Relaxed structures from a DFT study of interstitial N at the 1/2⟨110⟩ edge dislocation in Ir (Fm-3m)

They can include metastable forms and reference structures, such as a clean host or a free molecule. Learned potentials proposed many of the starting structures, and made any amorphous part.

The defect in the dipole's cell (Ir744N), relaxed in PBEsol with the first 502 atoms held:
745
Lattice="42.242 0 0 0.0701 26.5451 2.3458 0 0 9.383" pbc="T T T"
Ir 2.668 1.22 0.73
Ir 16.853 1.278 0.72
Ir 5.489 1.352 0.706
Ir 8.315 1.439 0.677
Ir 11.181 1.449 0.669
Ir 14.026 1.4 0.69
Ir 28.224 7.383 0.734
Ir 30.926 7.353 0.733
Ir 33.63 7.372 0.733
Ir 36.332 7.435 0.734
Ir 25.526 7.457 0.736
Ir 39.026 7.532 0.736
Ir 22.84 7.565 0.741
Ir 41.702 7.654 0.747
Ir 36.507 0.834 0.788
Ir 39.303 0.955 0.769
Ir 42.103 1.085 0.75
Ir 20.177 7.7 0.76
Ir 2.107 7.796 0.775
Ir 17.555 7.863 0.803
Ir 4.707 7.96 0.83
Ir 7.276 8.044 0.896
Ir 9.841 8.022 0.949
Ir 12.414 8.031 0.931
Ir 14.977 8.009 0.867
Ir 6.8 3.602 1.431
Ir 9.733 3.622 1.377
Ir 12.665 3.618 1.392
Ir 37.836 3.08 1.538
Ir 40.616 3.198 1.523
Ir 1.162 3.329 1.503
Ir 18.383 3.382 1.49
Ir 3.962 3.468 1.474
Ir 15.565 3.534 1.456
Ir 29.598 9.582 1.502
Ir 32.273 9.576 1.502
Ir 34.949 9.616 1.505
Ir 24.257 9.728 1.515
Ir 37.622 9.698 1.511
Ir 40.283 9.813 1.522
Ir 0.686 9.95 1.541
Ir 21.604 9.854 1.529
Ir 37.472 16.372 1.509
Ir 40.096 16.521 1.542
Ir 35.063 2.984 1.55
Ir 18.97 10.005 1.554
Ir 3.313 10.1 1.57
Ir 5.931 10.223 1.606
Ir 13.737 10.248 1.623
Ir 16.351 10.158 1.589
Ir 8.541 10.271 1.633
Ir 11.137 10.272 1.638
Ir 0.492 16.664 1.564
Ir 3.149 16.787 1.577
Ir 5.818 16.881 1.584
Ir 8.494 16.936 1.588
Ir 11.169 16.945 1.59
Ir 13.844 16.908 1.586
Ir 8.284 5.759 2.011
Ir 11.192 5.761 1.983
Ir 14.15 5.728 2.069
Ir 17.116 5.632 2.23
Ir 5.264 5.703 2.182
Ir 30.916 5.138 2.314
Ir 25.435 5.249 2.306
Ir 28.178 5.171 2.312
Ir 33.652 5.159 2.313
Ir 36.393 5.227 2.308
Ir 39.138 5.327 2.3
Ir 22.684 5.359 2.296
Ir 41.892 5.447 2.288
Ir 19.923 5.49 2.277
Ir 2.424 5.579 2.26
Ir 33.597 11.81 2.27
Ir 36.253 11.873 2.282
Ir 38.904 11.98 2.296
Ir 41.544 12.115 2.315
Ir 1.937 12.261 2.339
Ir 38.68 18.671 2.3
Ir 41.312 18.822 2.337
Ir 40.864 25.39 2.347
Ir 1.424 25.523 2.329
Ir 4.221 25.648 2.309
Ir 7.017 25.749 2.291
Ir 15.44 25.696 2.301
Ir 9.823 25.798 2.282
Ir 12.638 25.779 2.285
Ir 17.726 12.317 2.352
Ir 4.569 12.395 2.368
Ir 15.094 12.433 2.383
Ir 7.204 12.476 2.398
Ir 9.835 12.503 2.415
Ir 12.462 12.49 2.409
Ir 1.739 18.95 2.353
Ir 4.428 19.056 2.357
Ir 7.128 19.131 2.358
Ir 15.235 19.091 2.356
Ir 9.832 19.166 2.358
Ir 12.534 19.152 2.358
Ir 38.052 25.254 2.368
Ir 6.901 1.404 3.036
Ir 12.611 1.437 3.022
Ir 9.741 1.451 3.015
Ir 35.109 0.785 3.143
Ir 37.904 0.892 3.124
Ir 40.702 1.019 3.105
Ir 1.263 1.153 3.086
Ir 18.266 1.205 3.077
Ir 4.078 1.289 3.065
Ir 15.44 1.345 3.052
Ir 26.874 7.415 3.08
Ir 29.575 7.362 3.079
Ir 32.278 7.357 3.079
Ir 34.981 7.399 3.079
Ir 24.181 7.507 3.083
Ir 37.68 7.48 3.08
Ir 21.505 7.63 3.094
Ir 40.367 7.59 3.086
Ir 0.788 7.722 3.104
Ir 18.86 7.777 3.123
Ir 3.413 7.877 3.145
Ir 37.529 14.145 3.074
Ir 40.161 14.284 3.102
Ir 0.554 14.429 3.126
Ir 3.196 14.561 3.144
Ir 16.465 14.604 3.149
Ir 0.226 21.094 3.146
Ir 2.979 21.211 3.135
Ir 5.723 21.307 3.128
Ir 13.938 21.339 3.125
Ir 8.463 21.368 3.123
Ir 11.2 21.38 3.123
Ir 16.264 7.949 3.179
Ir 5.994 8.019 3.209
Ir 13.695 8.034 3.247
Ir 5.849 14.661 3.157
Ir 8.505 14.715 3.168
Ir 11.159 14.723 3.171
Ir 13.813 14.687 3.163
Ir 39.701 20.963 3.17
Ir 8.557 8.041 3.273
Ir 11.129 8.018 3.297
Ir 8.262 3.624 3.741
Ir 11.193 3.619 3.722
Ir 19.783 3.308 3.849
Ir 2.56 3.398 3.836
Ir 5.374 3.54 3.803
Ir 16.979 3.456 3.82
Ir 14.134 3.597 3.773
Ir 28.261 9.602 3.85
Ir 30.936 9.573 3.847
Ir 33.611 9.59 3.849
Ir 33.677 2.951 3.899
Ir 36.449 3.028 3.89
Ir 39.225 3.137 3.877
Ir 42.009 3.262 3.859
Ir 36.286 9.652 3.853
Ir 22.928 9.787 3.867
Ir 38.954 9.752 3.861
Ir 20.285 9.927 3.886
Ir 41.608 9.879 3.876
Ir 2.001 10.024 3.9
Ir 17.659 10.085 3.916
Ir 4.623 10.17 3.934
Ir 38.783 16.446 3.872
Ir 41.413 16.594 3.9
Ir 1.818 16.728 3.917
Ir 4.482 16.838 3.927
Ir 7.156 16.914 3.933
Ir 9.832 16.946 3.935
Ir 12.507 16.933 3.934
Ir 15.18 16.873 3.929
Ir 40.962 23.214 3.93
Ir 1.507 23.342 3.911
Ir 4.286 23.459 3.897
Ir 7.058 23.548 3.886
Ir 15.374 23.501 3.892
Ir 9.83 23.593 3.882
Ir 12.601 23.575 3.884
Ir 15.043 10.213 3.953
Ir 7.238 10.257 3.968
Ir 9.84 10.274 3.984
Ir 12.435 10.265 3.979
Ir 38.165 23.075 3.957
Ir 9.744 5.763 4.33
Ir 6.777 5.737 4.43
Ir 12.648 5.752 4.35
Ir 15.676 5.691 4.517
Ir 24.061 5.301 4.647
Ir 37.765 5.274 4.65
Ir 21.305 5.423 4.634
Ir 40.514 5.385 4.641
Ir 1.031 5.513 4.623
Ir 3.833 5.646 4.58
Ir 18.526 5.561 4.604
Ir 34.925 11.836 4.621
Ir 37.58 11.921 4.634
Ir 37.382 18.587 4.618
Ir 5.619 25.703 4.646
Ir 14.04 25.745 4.637
Ir 8.418 25.781 4.63
Ir 11.232 25.798 4.628
Ir 29.547 5.148 4.66
Ir 32.284 5.142 4.66
Ir 26.807 5.205 4.655
Ir 35.022 5.188 4.657
Ir 40.225 12.045 4.651
Ir 0.62 12.187 4.672
Ir 19.04 12.241 4.683
Ir 3.253 12.332 4.699
Ir 5.886 12.443 4.729
Ir 16.41 12.382 4.713
Ir 13.778 12.468 4.744
Ir 39.99 18.75 4.668
Ir 0.401 18.888 4.692
Ir 3.081 19.006 4.701
Ir 5.777 19.098 4.703
Ir 13.885 19.127 4.703
Ir 8.48 19.154 4.704
Ir 11.183 19.165 4.704
Ir 36.641 25.188 4.726
Ir 39.46 25.323 4.703
Ir 42.266 25.457 4.684
Ir 2.823 25.587 4.665
Ir 16.84 25.638 4.656
Ir 8.52 12.495 4.755
Ir 11.148 12.501 4.761
Ir 42.103 1.085 5.442
Ir 2.668 1.22 5.422
Ir 16.853 1.279 5.411
Ir 5.489 1.353 5.398
Ir 8.315 1.439 5.369
Ir 11.181 1.449 5.36
Ir 14.027 1.4 5.381
Ir 28.224 7.383 5.425
Ir 30.926 7.353 5.424
Ir 33.63 7.372 5.425
Ir 36.332 7.435 5.425
Ir 25.526 7.457 5.427
Ir 39.026 7.532 5.428
Ir 22.84 7.565 5.433
Ir 41.702 7.653 5.439
Ir 36.212 14.091 5.404
Ir 38.845 14.211 5.434
Ir 36.507 0.834 5.479
Ir 39.303 0.955 5.46
Ir 20.177 7.7 5.451
Ir 2.107 7.796 5.467
Ir 17.555 7.863 5.494
Ir 4.706 7.96 5.521
Ir 41.478 14.357 5.46
Ir 1.874 14.498 5.481
Ir 4.521 14.617 5.497
Ir 7.177 14.694 5.509
Ir 9.832 14.725 5.517
Ir 12.485 14.711 5.514
Ir 15.139 14.652 5.502
Ir 38.296 20.897 5.538
Ir 41.089 21.03 5.501
Ir 1.604 21.155 5.486
Ir 4.352 21.263 5.477
Ir 7.094 21.343 5.471
Ir 15.309 21.3 5.474
Ir 9.832 21.38 5.468
Ir 12.568 21.366 5.469
Ir 7.276 8.044 5.588
Ir 9.841 8.022 5.641
Ir 12.414 8.031 5.622
Ir 14.977 8.009 5.559
Ir 15.564 3.534 6.148
Ir 6.8 3.602 6.122
Ir 9.733 3.622 6.068
Ir 12.665 3.618 6.084
Ir 35.063 2.984 6.241
Ir 37.836 3.08 6.229
Ir 40.616 3.198 6.214
Ir 1.162 3.329 6.194
Ir 18.384 3.381 6.181
Ir 3.962 3.468 6.166
Ir 29.598 9.582 6.194
Ir 32.273 9.576 6.193
Ir 34.949 9.616 6.197
Ir 24.257 9.728 6.206
Ir 37.622 9.698 6.203
Ir 40.283 9.813 6.213
Ir 0.686 9.95 6.232
Ir 21.604 9.854 6.221
Ir 18.97 10.005 6.245
Ir 37.472 16.372 6.201
Ir 40.096 16.521 6.234
Ir 2.897 23.403 6.249
Ir 5.673 23.508 6.236
Ir 13.988 23.544 6.232
Ir 8.444 23.577 6.229
Ir 11.215 23.592 6.228
Ir 3.313 10.1 6.262
Ir 5.931 10.223 6.298
Ir 13.737 10.248 6.314
Ir 16.351 10.158 6.28
Ir 8.541 10.271 6.324
Ir 11.137 10.272 6.33
Ir 0.492 16.664 6.256
Ir 3.149 16.787 6.269
Ir 5.818 16.881 6.276
Ir 8.494 16.936 6.28
Ir 11.169 16.945 6.281
Ir 13.844 16.908 6.277
Ir 39.565 23.145 6.288
Ir 0.115 23.28 6.266
Ir 8.284 5.759 6.702
Ir 11.192 5.761 6.675
Ir 14.15 5.728 6.76
Ir 17.116 5.632 6.922
Ir 5.264 5.703 6.873
Ir 30.916 5.138 7.006
Ir 25.435 5.249 6.998
Ir 28.178 5.17 7.004
Ir 33.652 5.159 7.005
Ir 36.393 5.227 7
Ir 39.138 5.327 6.992
Ir 22.684 5.359 6.987
Ir 41.892 5.447 6.98
Ir 19.923 5.49 6.968
Ir 2.424 5.579 6.952
Ir 33.597 11.81 6.962
Ir 36.253 11.873 6.973
Ir 38.904 11.98 6.988
Ir 41.544 12.115 7.006
Ir 1.936 12.261 7.031
Ir 17.726 12.317 7.043
Ir 38.68 18.671 6.992
Ir 41.312 18.822 7.029
Ir 1.739 18.95 7.044
Ir 4.428 19.056 7.048
Ir 7.128 19.131 7.049
Ir 15.235 19.091 7.048
Ir 9.832 19.166 7.05
Ir 12.534 19.152 7.049
Ir 40.864 25.39 7.039
Ir 1.424 25.523 7.02
Ir 4.221 25.648 7.001
Ir 7.017 25.749 6.983
Ir 15.441 25.696 6.992
Ir 9.823 25.798 6.973
Ir 12.638 25.779 6.977
Ir 4.569 12.395 7.059
Ir 15.094 12.433 7.075
Ir 7.204 12.476 7.089
Ir 9.835 12.503 7.106
Ir 12.462 12.49 7.101
Ir 38.052 25.254 7.06
Ir 15.44 1.345 7.743
Ir 6.901 1.405 7.728
Ir 12.611 1.437 7.714
Ir 9.741 1.451 7.706
Ir 35.109 0.785 7.834
Ir 37.904 0.892 7.816
Ir 40.702 1.019 7.797
Ir 1.264 1.153 7.778
Ir 18.266 1.205 7.769
Ir 4.078 1.289 7.756
Ir 26.874 7.415 7.772
Ir 29.575 7.362 7.77
Ir 32.278 7.357 7.77
Ir 34.981 7.399 7.771
Ir 24.181 7.507 7.775
Ir 37.68 7.48 7.772
Ir 21.505 7.63 7.786
Ir 40.367 7.59 7.777
Ir 0.788 7.722 7.796
Ir 18.86 7.777 7.815
Ir 3.413 7.877 7.837
Ir 37.529 14.145 7.766
Ir 40.161 14.284 7.794
Ir 0.554 14.429 7.817
Ir 3.196 14.561 7.835
Ir 16.465 14.604 7.841
Ir 5.849 14.661 7.849
Ir 0.226 21.094 7.838
Ir 2.979 21.211 7.827
Ir 5.723 21.307 7.819
Ir 13.938 21.339 7.817
Ir 8.463 21.368 7.815
Ir 11.2 21.38 7.814
Ir 16.264 7.949 7.87
Ir 5.994 8.019 7.9
Ir 13.695 8.034 7.938
Ir 8.505 14.715 7.86
Ir 11.159 14.723 7.863
Ir 13.813 14.687 7.855
Ir 39.701 20.963 7.862
Ir 8.558 8.041 7.964
Ir 11.129 8.018 7.988
Ir 8.262 3.625 8.433
Ir 11.194 3.619 8.413
Ir 19.783 3.308 8.541
Ir 2.56 3.398 8.527
Ir 5.374 3.54 8.494
Ir 16.979 3.456 8.511
Ir 14.134 3.597 8.465
Ir 28.261 9.602 8.542
Ir 30.935 9.573 8.539
Ir 33.611 9.59 8.54
Ir 36.286 9.652 8.545
Ir 33.677 2.951 8.591
Ir 36.449 3.028 8.582
Ir 39.225 3.137 8.568
Ir 42.009 3.262 8.551
Ir 22.928 9.787 8.558
Ir 38.954 9.752 8.553
Ir 20.285 9.927 8.577
Ir 41.608 9.879 8.567
Ir 2.001 10.024 8.591
Ir 17.659 10.085 8.608
Ir 4.623 10.17 8.625
Ir 15.043 10.213 8.644
Ir 38.783 16.446 8.564
Ir 41.413 16.594 8.592
Ir 1.818 16.728 8.609
Ir 4.482 16.838 8.619
Ir 7.156 16.914 8.624
Ir 9.832 16.946 8.627
Ir 12.507 16.933 8.625
Ir 15.18 16.873 8.62
Ir 38.165 23.075 8.649
Ir 40.962 23.214 8.622
Ir 1.507 23.342 8.603
Ir 4.286 23.459 8.588
Ir 7.058 23.548 8.577
Ir 15.374 23.501 8.583
Ir 9.83 23.593 8.574
Ir 12.601 23.575 8.575
Ir 7.238 10.257 8.659
Ir 9.84 10.274 8.675
Ir 12.435 10.265 8.671
Ir 9.744 5.764 9.022
Ir 12.648 5.752 9.041
Ir 6.776 5.737 9.122
Ir 15.676 5.691 9.209
Ir 26.807 5.205 9.347
Ir 35.022 5.188 9.348
Ir 24.061 5.301 9.339
Ir 37.765 5.274 9.342
Ir 21.305 5.423 9.326
Ir 40.515 5.385 9.332
Ir 1.031 5.513 9.315
Ir 3.833 5.646 9.271
Ir 18.526 5.561 9.295
Ir 34.925 11.836 9.313
Ir 37.58 11.921 9.326
Ir 40.225 12.045 9.342
Ir 37.382 18.586 9.31
Ir 16.84 25.638 9.348
Ir 5.619 25.703 9.337
Ir 14.04 25.745 9.329
Ir 8.418 25.781 9.322
Ir 11.232 25.798 9.319
Ir 29.547 5.148 9.351
Ir 32.284 5.142 9.352
Ir 0.62 12.187 9.363
Ir 19.04 12.241 9.374
Ir 3.253 12.332 9.39
Ir 5.886 12.443 9.421
Ir 16.41 12.382 9.404
Ir 8.52 12.495 9.446
Ir 13.777 12.468 9.436
Ir 39.99 18.75 9.36
Ir 0.401 18.888 9.384
Ir 3.081 19.006 9.393
Ir 5.777 19.098 9.395
Ir 13.885 19.127 9.395
Ir 8.48 19.154 9.395
Ir 11.183 19.165 9.395
Ir 36.641 25.188 9.417
Ir 39.46 25.323 9.395
Ir 42.266 25.457 9.375
Ir 2.823 25.587 9.356
Ir 11.148 12.501 9.452
Ir 36.212 14.091 10.096
Ir 38.845 14.211 10.126
Ir 41.478 14.357 10.152
Ir 1.874 14.498 10.172
Ir 4.521 14.617 10.188
Ir 7.177 14.694 10.201
Ir 9.832 14.725 10.209
Ir 12.485 14.711 10.206
Ir 15.139 14.652 10.194
Ir 38.296 20.897 10.23
Ir 41.089 21.03 10.192
Ir 1.604 21.155 10.178
Ir 4.352 21.263 10.168
Ir 7.094 21.343 10.162
Ir 15.309 21.3 10.166
Ir 9.832 21.38 10.16
Ir 12.568 21.366 10.161
Ir 2.897 23.403 10.941
Ir 5.673 23.508 10.928
Ir 13.988 23.544 10.924
Ir 8.444 23.577 10.92
Ir 11.215 23.592 10.92
Ir 39.565 23.145 10.979
Ir 0.115 23.28 10.957
Ir 19.671 1.137 0.741
Ir 28.088 0.749 0.793
Ir 30.893 0.714 0.804
Ir 33.714 0.756 0.804
Ir 25.289 0.854 0.772
Ir 22.481 0.996 0.758
Ir 26.75 2.998 1.541
Ir 23.972 3.107 1.528
Ir 21.181 3.24 1.513
Ir 26.924 9.632 1.508
Ir 29.661 16.231 1.459
Ir 32.256 16.237 1.459
Ir 27.046 16.293 1.482
Ir 34.859 16.268 1.477
Ir 24.429 16.397 1.517
Ir 21.813 16.567 1.549
Ir 29.519 2.934 1.551
Ir 32.289 2.931 1.553
Ir 19.17 16.708 1.569
Ir 16.513 16.826 1.579
Ir 30.978 18.498 2.148
Ir 28.439 18.433 2.196
Ir 33.538 18.461 2.187
Ir 36.098 18.517 2.243
Ir 28.287 11.82 2.273
Ir 30.943 11.791 2.267
Ir 25.634 11.898 2.286
Ir 22.989 12.015 2.303
Ir 20.355 12.164 2.324
Ir 25.859 18.544 2.28
Ir 23.231 18.708 2.309
Ir 20.595 18.871 2.344
Ir 21.038 25.441 2.334
Ir 18.236 25.576 2.319
Ir 17.922 18.99 2.352
Ir 26.701 25.13 2.373
Ir 29.533 25.057 2.412
Ir 32.416 25.085 2.419
Ir 35.241 25.14 2.398
Ir 23.846 25.3 2.354
N 26.567 20.363 2.54
Ir 29.637 14.016 3.029
Ir 32.263 14.013 3.027
Ir 34.895 14.051 3.045
Ir 29.49 0.724 3.147
Ir 26.688 0.801 3.123
Ir 23.889 0.92 3.109
Ir 21.072 1.071 3.097
Ir 27.003 14.069 3.052
Ir 24.368 14.179 3.082
Ir 21.741 14.331 3.108
Ir 19.107 14.478 3.131
Ir 22.123 21.004 3.14
Ir 19.391 21.14 3.135
Ir 16.67 21.254 3.13
Ir 32.312 0.735 3.155
Ir 36.881 20.835 3.234
Ir 24.844 20.915 3.244
Ir 33.932 20.767 3.391
Ir 28.233 20.735 3.505
Ir 31.024 20.756 3.455
Ir 28.358 16.246 3.819
Ir 30.956 16.238 3.804
Ir 33.555 16.245 3.811
Ir 25.739 16.339 3.845
Ir 36.166 16.311 3.838
Ir 30.904 2.925 3.898
Ir 25.362 3.049 3.881
Ir 28.134 2.959 3.894
Ir 22.579 3.172 3.867
Ir 25.589 9.676 3.856
Ir 23.124 16.491 3.883
Ir 20.492 16.64 3.905
Ir 17.844 16.771 3.92
Ir 23.695 23.131 3.937
Ir 20.921 23.265 3.916
Ir 18.145 23.393 3.904
Ir 26.601 22.945 3.986
Ir 32.46 22.904 4.046
Ir 35.351 22.947 3.999
Ir 29.579 22.915 4.074
Ir 29.684 18.497 4.518
Ir 32.252 18.473 4.502
Ir 29.615 11.8 4.615
Ir 32.27 11.794 4.614
Ir 26.96 11.853 4.626
Ir 24.31 11.953 4.64
Ir 27.125 18.463 4.608
Ir 34.813 18.477 4.558
Ir 21.671 12.089 4.658
Ir 24.537 18.628 4.657
Ir 21.918 18.797 4.679
Ir 19.258 18.932 4.694
Ir 16.579 19.045 4.701
Ir 28.117 25.083 4.74
Ir 25.276 25.204 4.7
Ir 22.439 25.375 4.693
Ir 19.638 25.51 4.673
Ir 30.993 25.081 4.773
Ir 33.828 25.102 4.756
Ir 22.482 0.995 5.448
Ir 19.671 1.136 5.433
Ir 28.32 14.035 5.386
Ir 30.949 14.011 5.371
Ir 33.578 14.026 5.38
Ir 25.686 14.122 5.412
Ir 23.056 14.256 5.443
Ir 28.088 0.744 5.485
Ir 30.896 0.717 5.498
Ir 33.715 0.757 5.497
Ir 25.289 0.855 5.464
Ir 20.424 14.404 5.466
Ir 17.788 14.545 5.486
Ir 23.497 20.938 5.492
Ir 20.776 21.076 5.486
Ir 18.043 21.2 5.48
Ir 26.398 20.796 5.613
Ir 35.389 20.796 5.667
Ir 32.462 20.75 5.781
Ir 29.627 20.766 5.832
Ir 32.254 16.239 6.15
Ir 29.518 2.933 6.242
Ir 32.289 2.931 6.244
Ir 26.75 2.996 6.234
Ir 23.972 3.107 6.22
Ir 21.182 3.239 6.204
Ir 26.924 9.632 6.199
Ir 29.658 16.244 6.155
Ir 27.052 16.283 6.182
Ir 34.858 16.268 6.168
Ir 24.435 16.411 6.215
Ir 21.811 16.566 6.24
Ir 16.756 23.451 6.243
Ir 19.172 16.709 6.26
Ir 16.513 16.826 6.271
Ir 28.003 22.872 6.34
Ir 25.125 23.036 6.286
Ir 36.761 23.005 6.32
Ir 22.317 23.202 6.277
Ir 19.533 23.331 6.255
Ir 31.042 22.912 6.412
Ir 33.901 22.915 6.375
Ir 30.968 18.488 6.845
Ir 28.404 18.491 6.883
Ir 33.533 18.463 6.876
Ir 36.095 18.517 6.934
Ir 28.287 11.819 6.966
Ir 30.942 11.791 6.958
Ir 25.635 11.897 6.979
Ir 22.989 12.017 6.993
Ir 20.355 12.163 7.015
Ir 25.837 18.551 6.955
Ir 23.238 18.73 7.011
Ir 20.591 18.864 7.033
Ir 17.924 18.993 7.044
Ir 23.855 25.294 7.043
Ir 21.037 25.442 7.027
Ir 18.237 25.576 7.01
Ir 26.692 25.148 7.054
Ir 29.536 25.055 7.101
Ir 32.417 25.089 7.116
Ir 35.238 25.139 7.087
Ir 29.636 14.017 7.72
Ir 32.263 14.013 7.718
Ir 27.003 14.071 7.743
Ir 34.895 14.051 7.737
Ir 29.489 0.722 7.837
Ir 32.309 0.731 7.845
Ir 26.69 0.793 7.822
Ir 23.887 0.924 7.802
Ir 21.077 1.066 7.786
Ir 24.37 14.181 7.775
Ir 21.74 14.332 7.8
Ir 19.108 14.477 7.823
Ir 24.863 20.848 7.82
Ir 22.149 21.012 7.839
Ir 19.414 21.141 7.828
Ir 16.67 21.254 7.822
Ir 36.878 20.834 7.927
Ir 28.089 20.789 8.1
Ir 33.906 20.768 8.085
Ir 31.034 20.746 8.159
Ir 25.589 9.674 8.548
Ir 30.958 16.236 8.494
Ir 33.556 16.245 8.502
Ir 25.747 16.34 8.543
Ir 28.362 16.253 8.507
Ir 36.166 16.311 8.529
Ir 30.903 2.924 8.589
Ir 25.363 3.047 8.572
Ir 28.135 2.959 8.585
Ir 22.577 3.172 8.559
Ir 23.126 16.49 8.574
Ir 20.494 16.641 8.598
Ir 17.845 16.771 8.612
Ir 26.549 22.965 8.624
Ir 23.725 23.124 8.63
Ir 20.923 23.265 8.61
Ir 18.146 23.392 8.593
Ir 29.568 22.885 8.75
Ir 32.456 22.909 8.748
Ir 35.345 22.945 8.687
Ir 27.136 18.487 9.247
Ir 29.686 18.491 9.204
Ir 32.254 18.472 9.199
Ir 34.814 18.476 9.249
Ir 29.615 11.8 9.306
Ir 32.27 11.793 9.304
Ir 24.311 11.949 9.331
Ir 26.961 11.852 9.318
Ir 21.67 12.088 9.349
Ir 24.546 18.632 9.326
Ir 21.92 18.798 9.367
Ir 19.261 18.931 9.385
Ir 16.58 19.045 9.392
Ir 28.109 25.071 9.425
Ir 33.83 25.103 9.449
Ir 25.278 25.215 9.394
Ir 22.442 25.37 9.379
Ir 19.637 25.509 9.365
Ir 30.974 25.073 9.459
Ir 28.318 14.041 10.076
Ir 30.949 14.01 10.062
Ir 33.578 14.025 10.071
Ir 25.684 14.118 10.105
Ir 23.049 14.236 10.128
Ir 26.346 20.86 10.071
Ir 20.423 14.408 10.159
Ir 17.787 14.544 10.177
Ir 23.512 20.934 10.188
Ir 20.776 21.077 10.181
Ir 18.042 21.199 10.168
Ir 35.392 20.796 10.353
Ir 29.608 20.757 10.489
Ir 32.479 20.754 10.483
Ir 19.533 23.331 10.948
Ir 16.757 23.451 10.934
Ir 28.034 22.865 11.03
Ir 36.761 23.006 11.01
Ir 25.126 23.064 10.992
Ir 22.322 23.195 10.96
Ir 31.019 22.906 11.098
Ir 33.913 22.918 11.068
